Relaxed surfaces of Al3Ti5Bi (I4/mmm)

Miller indices refer to the conventional cell with roughly a = 4.0 Å, c = 39.0 Å. A slab's termination, or an adsorbate's site, needn't be the most stable one. Unless it was free, the lattice is the bulk crystal's, which may come from another functional.

A (115) slab (48 Al, 16 Bi and 80 Ti atoms, net moment 3.1 μB), relaxed in r2SCAN with the first 55 atoms held:
144
Lattice="5.6874 0 0 2.8437 41.4345 0 0 0 26.1163" pbc="T T F"
Ti 2.844 30.577 11.173
Bi 5.687 30.867 11.279
Al 2.844 14.518 11.361
Al 5.687 14.504 11.357
Al 2.844 23.027 11.443
Al 5.687 23.013 11.438
Al 2.844 39.483 11.4
Al 5.687 39.483 11.4
Bi 2.844 6.664 11.52
Ti 5.687 6.955 11.626
Ti 1.422 12.174 12.019
Ti 4.266 12.174 12.019
Ti 4.266 37.109 12.046
Ti 7.109 37.109 12.046
Ti 1.422 4.152 12.116
Ti 4.266 4.152 12.116
Ti 1.422 20.652 12.089
Ti 4.266 20.652 12.089
Ti 2.844 9.371 12.509
Bi 5.687 9.662 12.615
Al 2.844 18.278 12.735
Al 5.687 18.278 12.735
Al 2.844 34.734 12.692
Al 5.687 34.747 12.697
Al 2.844 1.822 12.778
Al 5.687 1.808 12.773
Bi 5.687 26.894 12.855
Ti 2.844 27.184 12.961
Ti 1.422 15.903 13.381
Ti 4.266 15.903 13.381
Ti 4.266 32.403 13.355
Ti 7.109 32.403 13.355
Ti 4.266 40.881 13.424
Ti 7.109 40.881 13.424
Ti 4.266 24.381 13.451
Ti 7.109 24.381 13.451
Ti 5.687 29.601 13.844
Al 2.844 13.528 14.028
Al 5.687 13.542 14.032
Bi 2.844 29.891 13.95
Al 2.844 22.038 14.109
Al 5.687 22.051 14.114
Al 2.844 38.507 14.071
Al 5.687 38.507 14.071
Bi 5.687 5.688 14.191
Ti 2.844 5.979 14.297
Ti 1.422 11.198 14.69
Ti 4.266 11.198 14.69
Ti 4.266 36.133 14.717
Ti 7.109 36.133 14.717
Ti 1.422 3.176 14.787
Ti 4.266 3.176 14.787
Ti 1.422 19.676 14.76
Ti 4.266 19.676 14.76
Ti 5.687 8.396 15.18
Bi 5.687 28.734 7.098
Al 5.687 20.128 7.545
Al 2.844 36.614 7.491
Al 5.687 36.669 7.486
Al 2.844 20.135 7.55
Ti 2.844 29.053 7.765
Ti 4.349 34.366 8.098
Ti 7.025 34.366 8.098
Ti 1.424 17.82 8.164
Ti 4.263 17.82 8.164
Ti 4.308 26.367 8.257
Ti 7.067 26.367 8.257
Bi 2.844 31.881 8.265
Bi 5.687 7.527 8.521
Ti 5.687 31.434 8.53
Al 2.844 15.35 8.631
Al 5.687 15.383 8.609
Al 2.844 23.935 8.684
Al 5.687 23.93 8.685
Al 2.844 40.422 8.842
Al 5.687 40.422 8.841
Ti 2.844 7.856 9.048
Ti 1.336 13.104 9.442
Ti 4.351 13.104 9.442
Ti 4.271 21.61 9.428
Ti 7.104 21.61 9.428
Ti 4.262 38.103 9.391
Ti 7.113 38.103 9.391
Ti 1.372 5.128 9.594
Ti 4.316 5.128 9.594
Bi 2.844 10.651 9.661
Ti 5.687 10.261 9.879
Al 2.844 2.709 10.04
Al 5.687 2.706 10.039
Al 2.844 35.711 10.04
Al 2.844 19.247 10.105
Al 5.687 19.245 10.105
Ti 5.687 28.193 10.094
Al 5.687 35.718 10.072
Bi 2.844 27.881 10.267
Ti 4.245 33.314 10.627
Ti 7.13 33.314 10.627
Ti 1.422 16.857 10.7
Ti 4.266 16.857 10.7
Ti 1.42 0.386 10.753
Ti 4.268 0.386 10.753
Ti 4.275 25.343 10.757
Ti 7.1 25.343 10.757
Bi 2.844 8.672 15.199
Al 5.687 0.837 15.411
Al 2.844 17.318 15.403
Al 5.687 17.316 15.371
Al 2.844 33.759 15.368
Al 5.687 33.754 15.365
Al 2.844 0.847 15.452
Ti 5.687 26.282 15.594
Bi 2.844 25.93 15.802
Ti 4.291 31.387 15.936
Ti 7.084 31.387 15.936
Ti 1.413 14.961 15.984
Ti 4.274 14.961 15.984
Ti 4.343 23.457 16.028
Ti 7.032 23.457 16.028
Ti 4.268 39.92 16.079
Ti 7.107 39.92 16.079
Ti 2.844 28.748 16.429
Al 2.844 12.665 16.743
Al 2.844 37.552 16.703
Al 5.687 37.552 16.705
Al 5.687 12.658 16.756
Al 2.844 21.164 16.81
Al 5.687 21.16 16.832
Ti 5.687 5.102 16.926
Bi 5.687 28.998 16.958
Bi 2.844 4.699 17.134
Ti 1.383 10.209 17.176
Ti 4.304 10.209 17.176
Ti 1.389 18.778 17.244
Ti 4.299 18.778 17.244
Ti 4.265 35.237 17.244
Ti 7.11 35.237 17.244
Ti 1.331 2.25 17.353
Ti 4.356 2.25 17.353
Ti 2.844 7.498 17.69
Al 2.844 -0.002 18.14
Al 2.844 41.401 18.158
Bi 5.687 7.825 18.264
Ti 4.266 39.014 18.555
Ti 7.109 39.014 18.555

A (114) slab (48 Al, 16 Bi and 80 Ti atoms, net moment 5 μB), relaxed in r2SCAN with the first 56 atoms held:
144
Lattice="5.6874 0 0 0 40.5468 0 0 0 25.618" pbc="T T F"
Al 0 0 10.881
Al 2.844 0 10.881
Al 0 20.273 10.881
Al 2.844 20.273 10.881
Ti 1.422 6.138 11.193
Ti 4.266 6.138 11.193
Ti 2.844 11.372 11.242
Ti 1.422 26.411 11.193
Ti 4.266 26.411 11.193
Ti 0 31.645 11.242
Bi 0 11.668 11.329
Bi 2.844 31.942 11.329
Ti 1.422 17.947 11.682
Ti 4.266 17.947 11.682
Ti 1.422 38.22 11.682
Ti 4.266 38.22 11.682
Al 0 3.842 12.004
Al 2.844 3.856 12.008
Al 0 24.129 12.008
Al 2.844 24.116 12.004
Al 0 15.633 12.487
Al 2.844 15.62 12.483
Al 0 35.893 12.483
Al 2.844 35.907 12.487
Ti 1.422 1.529 12.809
Ti 4.266 1.529 12.809
Ti 1.422 21.802 12.809
Ti 4.266 21.802 12.809
Bi 0 7.807 13.163
Ti 2.844 8.104 13.249
Bi 2.844 28.081 13.163
Ti 0 28.377 13.249
Ti 1.422 13.338 13.298
Ti 4.266 13.338 13.298
Ti 1.422 33.611 13.298
Ti 4.266 33.611 13.298
Al 0 19.476 13.61
Al 2.844 19.476 13.61
Al 0 39.749 13.61
Al 2.844 39.749 13.61
Ti 1.422 5.34 13.923
Ti 4.266 5.34 13.923
Ti 1.422 25.613 13.923
Ti 4.266 25.613 13.923
Ti 0 10.574 13.971
Ti 2.844 30.847 13.971
Bi 2.844 10.87 14.058
Bi 0 31.144 14.058
Ti 1.422 17.149 14.412
Ti 4.266 17.149 14.412
Ti 1.422 37.423 14.412
Ti 4.266 37.423 14.412
Al 2.844 3.044 14.733
Al 0 3.058 14.737
Al 0 23.318 14.733
Al 2.844 23.332 14.737
Bi 0 9.277 7.325
Bi 2.844 29.587 7.281
Ti 1.427 23.286 7.568
Ti 4.26 23.286 7.568
Ti 2.844 9.619 7.946
Ti 0 29.815 7.942
Ti 1.347 14.879 8.014
Ti 4.34 14.879 8.014
Ti 1.49 35.148 8.012
Ti 4.198 35.148 8.012
Al 0 20.937 8.177
Al 2.844 20.932 8.167
Al 0 0.729 8.277
Al 2.844 0.741 8.281
Bi 2.844 12.445 8.283
Bi 0 32.694 8.295
Ti 1.441 27.307 8.549
Ti 4.246 27.307 8.549
Ti 1.381 6.976 8.624
Ti 4.307 6.976 8.624
Ti 0 12.102 8.554
Ti 2.844 32.375 8.552
Ti 1.422 18.674 9.036
Ti 4.265 18.674 9.036
Ti 1.425 39.007 9.018
Ti 4.262 39.007 9.018
Al 0 4.579 9.222
Al 2.844 4.579 9.224
Al 0 24.95 9.26
Al 2.844 24.954 9.27
Al 0 16.393 9.839
Al 2.844 16.393 9.794
Al 0 36.694 9.773
Al 2.844 36.692 9.817
Ti 1.42 2.315 10.086
Ti 4.267 2.315 10.086
Ti 1.423 22.623 10.096
Ti 4.264 22.623 10.096
Ti 2.844 29.2 10.299
Ti 0 8.915 10.354
Bi 2.844 8.629 10.519
Ti 1.441 14.071 10.535
Ti 4.246 14.071 10.535
Bi 0 28.891 10.523
Ti 1.401 34.356 10.531
Ti 4.286 34.356 10.531
Al 0 14.823 15.192
Al 2.844 14.822 15.198
Al 0 35.102 15.209
Al 2.844 35.103 15.203
Ti 1.422 0.743 15.524
Ti 4.266 0.743 15.524
Ti 1.419 21.041 15.519
Ti 4.268 21.041 15.519
Ti 0 7.349 15.926
Ti 2.844 27.599 15.928
Ti 1.377 12.497 16.03
Ti 4.31 12.497 16.03
Ti 1.469 32.768 16.034
Ti 4.219 32.768 16.034
Bi 2.844 7.028 16.151
Bi 0 27.254 16.171
Al 0 38.972 16.301
Al 2.844 38.989 16.298
Al 0 18.794 16.355
Al 2.844 18.795 16.353
Ti 1.347 4.579 16.558
Ti 4.341 4.579 16.558
Ti 2.844 9.869 16.62
Ti 1.509 24.8 16.579
Ti 4.178 24.8 16.579
Ti 0 30.114 16.612
Ti 1.426 16.403 17.019
Ti 4.261 16.403 17.019
Bi 0 10.108 17.094
Bi 2.844 30.371 17.085
Ti 1.416 36.674 17.067
Ti 4.271 36.674 17.067
Al 0 22.597 17.342
Al 2.844 22.534 17.356
Al 0 2.344 17.494
Al 2.844 2.345 17.49
Al 2.844 14.09 17.79
Al 0 14.155 17.802
Al 0 34.369 17.798
Al 2.844 34.432 17.81
Ti 1.39 40.532 18.06
Ti 4.298 40.532 18.06

A (114) slab (48 Al, 16 Bi and 80 Ti atoms), relaxed in r2SCAN with the first 60 atoms held:
144
Lattice="5.6874 0 0 0 40.5468 0 0 0 25.2964" pbc="T T F"
Ti 1.422 16.529 10.568
Ti 4.266 16.529 10.568
Ti 1.422 36.803 10.568
Ti 4.266 36.803 10.568
Al 0 2.393 10.881
Al 2.844 2.393 10.881
Al 0 22.667 10.881
Al 2.844 22.667 10.881
Ti 1.422 8.531 11.193
Ti 4.266 8.531 11.193
Ti 0 13.765 11.242
Ti 1.422 28.804 11.193
Ti 4.266 28.804 11.193
Ti 2.844 34.038 11.242
Bi 2.844 14.062 11.329
Bi 0 34.335 11.329
Ti 1.422 0.067 11.682
Ti 4.266 0.067 11.682
Ti 1.422 20.34 11.682
Ti 4.266 20.34 11.682
Al 0 6.249 12.008
Al 2.844 6.236 12.004
Al 0 26.509 12.004
Al 2.844 26.523 12.008
Al 0 18.013 12.483
Al 2.844 18.027 12.487
Al 0 38.3 12.487
Al 2.844 38.286 12.483
Ti 1.422 3.922 12.809
Ti 4.266 3.922 12.809
Ti 1.422 24.195 12.809
Ti 4.266 24.195 12.809
Bi 2.844 10.201 13.163
Ti 0 10.497 13.249
Bi 0 30.474 13.163
Ti 2.844 30.771 13.249
Ti 1.422 15.731 13.298
Ti 4.266 15.731 13.298
Ti 1.422 36.005 13.298
Ti 4.266 36.005 13.298
Al 0 1.596 13.61
Al 2.844 1.596 13.61
Al 0 21.869 13.61
Al 2.844 21.869 13.61
Ti 1.422 7.733 13.923
Ti 4.266 7.733 13.923
Ti 1.422 28.006 13.923
Ti 4.266 28.006 13.923
Ti 2.844 12.967 13.971
Ti 0 33.24 13.971
Bi 0 13.264 14.058
Bi 2.844 33.537 14.058
Ti 1.422 19.542 14.412
Ti 4.266 19.542 14.412
Ti 1.422 39.816 14.412
Ti 4.266 39.816 14.412
Al 0 5.438 14.733
Al 2.844 5.452 14.737
Al 0 25.725 14.737
Al 2.844 25.711 14.733
Bi 2.844 11.726 7.287
Bi 0 31.999 7.287
Ti 1.428 5.413 7.565
Ti 4.26 5.413 7.565
Ti 1.416 25.686 7.565
Ti 4.272 25.686 7.565
Ti 0 11.958 7.953
Ti 1.498 17.277 8.024
Ti 4.189 17.277 8.024
Ti 2.844 32.232 7.953
Ti 1.345 37.551 8.024
Ti 4.342 37.551 8.024
Al 0 3.065 8.176
Al 2.844 3.061 8.165
Al 0 23.334 8.165
Al 2.844 23.339 8.176
Bi 0 14.835 8.325
Bi 2.844 35.109 8.325
Ti 1.443 9.438 8.55
Ti 4.244 9.438 8.55
Ti 2.844 14.52 8.555
Ti 1.401 29.712 8.55
Ti 4.287 29.712 8.55
Ti 0 34.793 8.555
Ti 1.423 0.806 9.03
Ti 4.265 0.806 9.03
Ti 1.421 21.079 9.03
Ti 4.266 21.079 9.03
Al 0 7.076 9.257
Al 2.844 7.08 9.268
Al 2.844 27.349 9.257
Al 0 27.353 9.268
Al 0 18.805 9.787
Al 2.844 18.813 9.831
Al 0 39.086 9.831
Al 2.844 39.079 9.787
Ti 1.424 4.746 10.096
Ti 4.264 4.746 10.096
Ti 1.42 25.02 10.096
Ti 4.267 25.02 10.096
Ti 2.844 11.321 10.301
Ti 0 31.595 10.301
Bi 0 11.013 10.525
Bi 2.844 31.286 10.525
Al 0 17.213 15.2
Al 2.844 17.214 15.194
Al 0 37.488 15.194
Al 2.844 37.486 15.2
Ti 1.419 3.162 15.519
Ti 4.268 3.162 15.519
Ti 1.424 23.435 15.519
Ti 4.263 23.435 15.519
Ti 2.844 9.715 15.928
Ti 0 29.989 15.928
Ti 1.468 14.882 16.033
Ti 4.219 14.882 16.033
Ti 1.376 35.156 16.033
Ti 4.312 35.156 16.033
Bi 0 9.375 16.17
Bi 2.844 29.648 16.17
Al 0 0.915 16.355
Al 2.844 0.916 16.354
Al 0 21.189 16.354
Al 2.844 21.188 16.355
Ti 1.509 6.92 16.579
Ti 4.178 6.92 16.579
Ti 0 12.235 16.611
Ti 1.334 27.193 16.579
Ti 4.353 27.193 16.579
Ti 2.844 32.508 16.611
Ti 1.417 18.797 17.02
Ti 4.27 18.797 17.02
Ti 1.426 39.071 17.02
Ti 4.261 39.071 17.02
Bi 2.844 12.486 17.087
Bi 0 32.759 17.087
Al 0 4.717 17.342
Al 2.844 24.99 17.342
Al 2.844 4.654 17.356
Al 0 24.927 17.356
Al 0 16.481 17.789
Al 2.844 16.547 17.803
Al 0 36.82 17.803
Al 2.844 36.755 17.789
